Relaxed structures: amorphous Ge18Ga6Se76

A learned potential made each cell by melting and quenching, and set its density. DFT then relaxed only the atoms.

A cell of the glass (Ga4Ge15Se61), relaxed in r2SCAN-D3:
80
Lattice="13.6426 0 0 0 13.6426 0 0 0 13.6426" pbc="T T T"
Se 11.901 13.574 0.113
Se 5.569 0.75 0.576
Se 5.754 8.817 0.868
Se 10.124 10.877 0.874
Se 9.36 8.659 1.049
Se 0.477 10.669 1.128
Ge 4.294 2.61 1.277
Se 10.13 5.62 1.267
Ge 10.752 1.576 1.391
Se 0.712 5.794 1.352
Ga 12.175 6.884 1.543
Se 4.199 10.355 1.7
Se 5.782 4.268 2.242
Se 1.546 12.497 2.17
Se 8.899 0.349 2.336
Ge 12.036 10.532 2.309
Ge 7.485 8.893 2.505
Se 2.512 1.975 2.603
Se 11.976 2.623 3.048
Se 2.889 9.032 3.108
Ga 10.353 4.375 3.238
Se 4.141 5.479 3.327
Se 12.186 8.451 3.414
Se 7.522 10.983 3.68
Se 7.303 7.025 4
Se 11.922 12.229 3.961
Se 8.144 3.577 4.106
Ga 2.851 3.631 4.293
Se 8.54 1.32 4.413
Ge 0.603 12.398 4.368
Se 0.678 4.565 4.769
Se 11.131 5.76 5.048
Se 4.283 8.892 4.988
Se 4.276 12.77 5.101
Se 1.497 6.716 5.166
Se 0.784 0.891 5.394
Ge 9.2 7.001 5.44
Se 9.88 9.33 5.624
Se 7.682 10.204 5.876
Se 1.059 10.7 5.95
Ge 3.425 10.797 6.09
Se 4.086 2.813 6.177
Ge 3.007 0.753 6.301
Se 12.32 2.801 6.968
Se 10.728 12.911 7.263
Se 8.046 6.166 7.352
Se 1.17 7.355 7.401
Se 11.716 9.234 7.775
Se 6.641 13.425 7.918
Se 8.915 2.459 8.221
Se 4.301 10.363 8.258
Ge 11.083 1.343 8.392
Se 11.943 4.652 8.356
Se 2.701 0.203 8.586
Ge 9.588 4.831 8.586
Se 2.888 6.643 8.795
Ge 10.482 11.041 8.752
Ge 4.683 12.61 8.936
Se 8.21 10.348 9.143
Ga 7.565 0.941 9.796
Se 1.994 4.807 9.981
Se 12.856 9.139 10.073
Se 12.272 1.413 10.404
Se 6.197 2.54 10.839
Se 11.688 11.085 10.796
Se 9.584 5.542 10.856
Se 0.072 5.603 11.038
Se 7.746 7.002 11.009
Se 8.986 13.145 11.147
Se 8.521 9.174 11.186
Se 1.259 10.059 11.166
Se 4.859 12.35 11.289
Ge 4.847 0.98 11.961
Ge 10.608 0.957 12.03
Se 2.644 1.894 12.07
Se 2.464 8.332 12.052
Se 3.545 3.84 13.002
Ge 0.63 6.959 12.962
Se 9.953 2.906 13.207
Se 12.34 8.264 13.178

A cell of the glass (Ga6Ge14Se61), relaxed in r2SCAN-D3:
81
Lattice="13.6835 0 0 0 13.6835 0 0 0 13.6835" pbc="T T T"
Ga 7.989 12.105 0.103
Se 1.21 8.955 0.233
Se 10.233 12.774 0.421
Se 9.924 1.452 0.456
Se 0.72 4.978 0.68
Se 5.472 2.348 0.935
Se 0.111 1.299 1.032
Se 7.844 6.761 1.113
Ga 13.681 7.173 1.253
Se 11.375 7.821 1.38
Ge 10.092 5.88 1.469
Ga 4.474 5.781 1.802
Se 6.386 11.668 1.913
Ge 11.663 1.713 2.062
Ga 2.218 9.176 2.349
Se 4.493 8.199 2.456
Se 6.866 5.333 2.626
Se 4.34 1.293 2.723
Se 12.102 3.875 3.023
Se 12.262 10.612 2.952
Se 2.492 11.475 2.966
Se 2.988 4.623 3.204
Ge 6.246 13.525 3.256
Se 8.116 1.283 3.416
Se 9.922 4.595 3.472
Se 0.919 7.488 3.657
Se 11.317 0.304 3.965
Se 8.06 8.838 4.047
Ge 0.412 11.743 4.015
Se 13.626 0.357 4.444
Ge 12.987 9.013 4.537
Ga 4.136 3.071 4.58
Ga 4.695 7.862 4.812
Se 7.053 6.924 4.853
Se 5.668 13.295 5.539
Ge 7.181 1.48 5.616
Se 11.478 7.581 5.631
Se 6.179 3.614 5.746
Se 0.723 3.34 5.911
Ge 9.671 9.065 5.866
Se 9.859 11.415 6.047
Se 4.382 9.828 6.091
Se 0.333 10.477 6.057
Se 2.668 2.049 6.171
Se 3.678 6.251 6.249
Se 8.977 1.199 7.156
Se 0.75 5.119 7.446
Ge 3.591 8.189 7.592
Se 8.649 8.604 7.942
Se 12.206 0.75 8.004
Ge 8.711 10.981 8.116
Se 6.575 11.904 8.503
Se 1.468 8.705 8.558
Se 0.38 13.238 8.582
Se 6.441 5.724 8.992
Se 8.031 1.708 9.247
Ge 0.162 3.934 9.407
Se 5.237 8.249 9.372
Se 11.891 2.594 9.459
Se 3.809 4.042 9.694
Se 9.8 11.867 10.023
Se 2.006 2.569 10.094
Se 3.573 11.718 10.133
Ge 7.796 13.156 10.134
Se 13.604 11.858 10.477
Se 7.751 5.492 10.796
Se 13.012 5.609 10.849
Se 1.746 8.213 10.863
Ge 3.744 9.455 10.896
Se 1.888 12.342 11.623
Se 6.96 9.207 11.765
Se 6.948 3.578 11.949
Ge 4.579 4.11 11.962
Se 6.733 13.402 12.198
Se 13.123 1.916 12.542
Ge 12.804 4.296 12.831
Se 4.922 9.506 12.949
Se 3.717 2.172 13.01
Se 4.333 6.14 13.125
Se 10.413 4.496 13.268
Se 8.537 9.745 13.353

A cell of the glass (Ga4Ge14Se60), relaxed in r2SCAN-D3:
78
Lattice="13.5336 0 0 0 13.5336 0 0 0 13.5336" pbc="T T T"
Se 9.546 7.084 0.153
Se 12.055 10.095 0.594
Se 7.931 10.585 0.58
Se 1.724 11.425 0.667
Ga 11.187 1.203 1.4
Se 12.678 4.684 1.387
Se 9.609 2.985 1.56
Ge 1.418 5.086 1.592
Se 10.345 12.579 1.988
Se 6.587 0.017 2.165
Se 4.276 7.084 2.151
Se 5.716 3.476 2.323
Se 7.091 9.781 2.569
Se 2.008 7.088 2.756
Se 3.159 0.495 3.006
Se 1.711 10.982 2.99
Se 2.292 3.411 3.134
Se 12.801 0.664 3.363
Ge 8.558 13.128 3.382
Ge 5.289 1.473 3.519
Se 3.862 11.764 3.487
Ge 5.344 5.456 3.589
Se 10.474 8.999 4.008
Se 7.474 6.465 4.111
Se 11.984 7.118 4.085
Se 8.235 10.89 4.346
Ge 0.572 2.411 4.396
Se 8.94 1.436 4.801
Se 11.899 10.544 5.034
Ga 11.257 1.137 5.211
Se 12.169 3.531 5.445
Se 4.204 5.069 5.609
Se 5.395 1.547 5.921
Se 8 5.099 5.945
Se 4.683 9.228 5.9
Se 1.453 7.217 6.174
Se 5.741 12.81 6.328
Ge 12.644 7.459 6.354
Se 1.641 1.855 6.46
Ge 5.978 5.808 7
Se 11.807 13.337 7.118
Se 11.869 9.547 7.164
Se 1.964 11.764 7.275
Se 6.147 8.164 7.383
Ge 13.321 2.911 7.518
Se 7.889 12.991 7.491
Ge 3.208 9.782 7.708
Se 11.682 5.9 7.945
Se 8.406 10.905 8.102
Se 2.081 7.794 8.367
Se 11.812 1.545 8.699
Se 7.108 2.966 8.774
Se 0.055 4.878 8.838
Se 5.571 4.752 9.088
Se 3.838 1.04 9.273
Ge 2.884 12.359 9.397
Se 9.302 7.065 9.678
Se 4.323 10.469 9.697
Se 13.325 10.843 10.406
Se 7.345 7.871 10.577
Se 7.715 10.265 10.583
Ge 6.882 2.251 11.028
Se 1.151 12.655 11.011
Se 9.973 10.392 11.209
Se 12.966 7.226 11.341
Se 4.681 1.362 11.445
Se 10.985 4.126 11.438
Se 8.813 1.017 11.669
Ga 10.676 6.582 11.659
Se 1.532 3.426 11.933
Ge 13.385 9.322 12.29
Se 7.163 4.167 12.412
Ge 9.248 3.089 12.781
Ga 12.888 3.382 12.909
Se 12.389 1.045 12.952
Se 2.644 5.13 13.101
Se 2.07 9.377 13.11
Ge 9.903 9.374 13.416

A cell of the glass (Ga4Ge15Se61), relaxed in r2SCAN-D3:
80
Lattice="13.6426 0 0 0 13.6426 0 0 0 13.6426" pbc="T T T"
Ge 13.582 3.32 0.028
Ge 1.23 0.568 0.149
Ga 7.554 0.9 0.703
Se 7.492 6.625 0.803
Se 4.899 9.898 0.973
Se 9.834 9.655 1.144
Se 13.508 5.352 1.319
Se 11.205 7.676 1.357
Se 2.729 12.89 1.429
Se 13.211 1.507 1.558
Se 10.424 3.875 1.599
Se 2.079 6.034 1.648
Se 7.223 2.968 1.839
Ge 9.565 6.057 1.809
Se 4.88 2.705 1.881
Se 7.162 12.615 2.064
Ge 6.897 7.199 3.023
Se 9.185 12.684 3.27
Se 4.776 6.301 3.528
Se 7.177 9.394 3.795
Ge 4.622 2.31 4.19
Se 8.729 6.055 4.165
Se 1.48 9.207 4.343
Se 2.491 3.32 4.626
Se 12.392 4.797 4.559
Se 0.162 6.994 4.725
Se 4.585 0 4.765
Se 9.86 2.228 4.751
Se 0.753 0.625 4.894
Se 10.924 9.424 4.918
Ga 8.83 8.395 5.211
Se 8.915 0.087 5.319
Se 12.938 12.451 5.332
Se 6.439 3.302 5.368
Se 4.903 6.964 5.765
Ge 0.787 10.677 5.987
Ge 2.707 0.155 6.195
Ge 12.267 8.039 6.26
Ge 11.635 4.491 6.708
Ge 5.237 4.794 6.727
Se 9.52 3.362 6.777
Ge 3.043 3.746 6.898
Se 2.599 11.647 7.188
Se 8.211 8.116 7.524
Se 1.425 5.267 7.739
Se 13.325 9.543 7.749
Se 11.329 6.531 7.846
Se 11.821 1.147 7.857
Se 3.187 1.662 8.014
Se 8.197 10.376 8
Se 13.047 3.128 8.126
Se 5.806 10.691 8.107
Se 2.727 7.203 8.325
Se 0.001 13.358 8.454
Se 5.673 12.903 8.713
Se 6.295 5.332 8.781
Se 8.428 1.262 9.605
Se 1.315 7.832 10.037
Se 5.193 3.757 10.144
Se 10.921 12.178 10.151
Se 1.017 0.708 10.277
Ge 7.096 2.592 10.979
Se 10.826 10.105 11.195
Ge 5.708 12.647 11.153
Ga 9.056 13.246 11.224
Se 3.538 11.713 11.338
Se 1.73 6.19 11.68
Se 12.206 3.416 11.776
Se 8.327 4.335 11.906
Se 7.556 11.451 11.853
Se 0.076 13.049 12.068
Se 5.766 1.147 12.478
Ga 10.134 3.151 12.905
Se 2.125 2.632 12.969
Se 4.719 8.071 13.16
Se 9.737 0.754 13.317
Se 11.309 10.778 13.446
Ge 2.414 7.562 13.469
Se 1.228 9.624 13.533
Ge 3.12 11.081 13.585

A cell of the glass (Ga6Ge14Se61), relaxed in r2SCAN-D3:
81
Lattice="13.6835 0 0 0 13.6835 0 0 0 13.6835" pbc="T T T"
Se 3.505 2.56 0.01
Ge 1.4 1.44 0.243
Se 2.819 4.768 0.22
Se 2.663 10.685 0.419
Ge 10.575 11.569 0.458
Se 9.117 3.269 0.946
Se 6.058 9.114 0.947
Ge 7.481 4.973 1.124
Se 3.806 8.618 1.058
Se 11.148 0.018 1.405
Se 0.724 9.834 1.387
Se 8.454 7.003 1.856
Se 12.592 6.956 2.243
Se 10.429 10.008 2.213
Se 1.273 0.109 2.251
Se 3.966 5.471 2.259
Se 5.744 4.036 2.492
Se 8.305 10.86 2.805
Ge 10.399 6.178 2.893
Se 10.159 3.818 3.037
Se 7.302 0.869 3.673
Se 11.219 13.232 3.711
Se 5.235 11.584 3.8
Se 0.319 1.411 3.897
Ge 8.919 12.835 4.062
Se 5.282 7.875 4.686
Se 2.271 2.439 4.848
Se 0.728 10.697 4.776
Se 10.1 7.204 5.014
Se 1.635 6.25 5.125
Ge 6.272 13.103 5.294
Se 12.387 7.472 5.488
Ga 4.537 10.067 5.492
Se 12.39 3.89 5.583
Se 12.537 9.868 5.818
Ge 3.841 6.585 5.899
Ge 1.056 4.082 6.038
Se 4.754 4.367 6.242
Se 8.336 12.371 6.295
Se 2.367 10.312 6.446
Se 4.766 0.269 6.911
Se 8.059 2.895 7.277
Se 5.791 10.17 7.552
Se 11.653 4.742 7.676
Ga 6.618 4.609 7.901
Se 7.33 6.955 8.027
Se 3.252 7.225 8.157
Ga 3.409 4.72 8.344
Se 1.31 3.74 8.372
Se 10.546 8.265 8.456
Ge 5.156 12.208 8.526
Ge 9.974 3.341 8.58
Se 9.772 10.42 9.034
Se 10.503 1.086 9.11
Ga 5.318 7.084 9.432
Se 0.238 9.446 9.558
Se 3.168 11.603 9.732
Ga 9 6.78 9.807
Se 12.428 7.612 9.776
Se 5.2 4.63 9.945
Se 7.03 12.776 9.861
Se 12.54 1.146 10.203
Se 4.095 1.492 10.191
Se 9.877 4.724 10.521
Se 5.214 8.774 11.036
Ge 6.115 0.77 11.35
Se 1.353 8.591 11.404
Ga 9.63 10.207 11.402
Ge 3.28 13.305 11.364
Se 7.633 2.321 11.921
Se 8.998 7.931 11.984
Se 11.96 10.754 12.251
Se 1.124 13.363 12.32
Se 11.748 1.632 12.427
Se 6.462 5.463 12.733
Ge 6.582 7.827 12.669
Se 8.669 11.864 12.773
Se 4.928 13.163 13.049
Ge 13.362 8.934 13.109
Se 13.353 3.03 13.372
Se 12.411 6.814 13.555

A cell of the glass (Ga4Ge15Se61), relaxed in r2SCAN-D3:
80
Lattice="13.6426 0 0 0 13.6426 0 0 0 13.6426" pbc="T T T"
Se 3.658 10.841 0.09
Ga 10.349 5.255 0.447
Se 6.624 13.068 0.413
Se 0.465 12.308 0.87
Se 10.566 0.373 0.987
Ge 12.182 10.946 1.025
Ge 2.45 4.98 1.078
Se 4.114 6.63 1.217
Se 7.268 9.321 1.223
Ge 13.065 0.761 1.264
Se 2.967 2.749 1.801
Se 12.641 8.801 1.902
Se 8.256 2.868 2.123
Se 5.883 2.981 2.132
Ga 5.778 5.345 2.151
Se 10.528 12.035 2.333
Se 0.559 5.39 2.428
Se 5.45 12.773 2.428
Se 10.989 5.205 2.789
Ga 1.079 3.211 3.23
Se 7.395 6.492 3.369
Se 13.194 1.379 3.521
Ge 8.853 4.647 3.571
Se 3.065 10.336 3.726
Se 4.965 8.97 4.11
Se 12.765 9.509 4.14
Se 7.064 12.463 4.132
Se 4.246 4.012 4.886
Ge 1.357 9.238 4.951
Se 6.41 0.487 5.62
Se 1.894 3.634 5.587
Se 1.879 7.077 5.601
Se 2.709 13.513 5.597
Se 8.341 3.912 5.813
Ga 4.189 7.59 5.92
Se 9.958 7.758 6.107
Se 5.251 5.442 6.375
Se 9.823 11.413 6.555
Se 11.204 1.12 6.828
Se 1.66 1.597 6.784
Se 11.993 4.871 6.766
Se 4.678 13.071 6.8
Ge 10.232 3.318 7.045
Se 8.681 9.451 7.082
Se 13.551 12.06 7.061
Se 1.025 10.005 7.184
Ge 11.041 6.739 7.941
Se 4.725 8.918 7.861
Se 11.583 11.556 8.183
Se 5.173 2.655 8.68
Ge 10.176 0.842 8.923
Se 2.579 5.565 8.896
Se 9.245 2.966 9.22
Se 12.87 7.59 9.22
Se 8.685 12.664 9.362
Ge 3.93 7.443 9.477
Se 9.626 6.252 9.787
Se 2.721 11.998 9.9
Ge 4.35 4.452 10.008
Se 12.844 3.954 10.109
Se 5.273 1.116 10.45
Se 5.754 6.287 10.482
Se 11.954 0.462 10.736
Ge 11.827 6.055 10.728
Se 3.072 0.424 10.935
Se 2.5 8.486 11.04
Se 6.106 10.249 11.123
Ge 3.734 10.451 11.401
Se 8.314 13.513 11.531
Ge 12.127 2.677 11.923
Se 3.636 3.375 12.014
Ge 10.483 12.973 12.345
Se 1.857 4.901 12.416
Se 11.157 10.732 12.48
Se 12.176 6.466 13.002
Se 10.115 2.968 13.066
Se 8.227 6.01 13.214
Se 8.7 8.322 13.297
Se 0.315 2.339 13.39
Ge 6.026 10.796 13.438
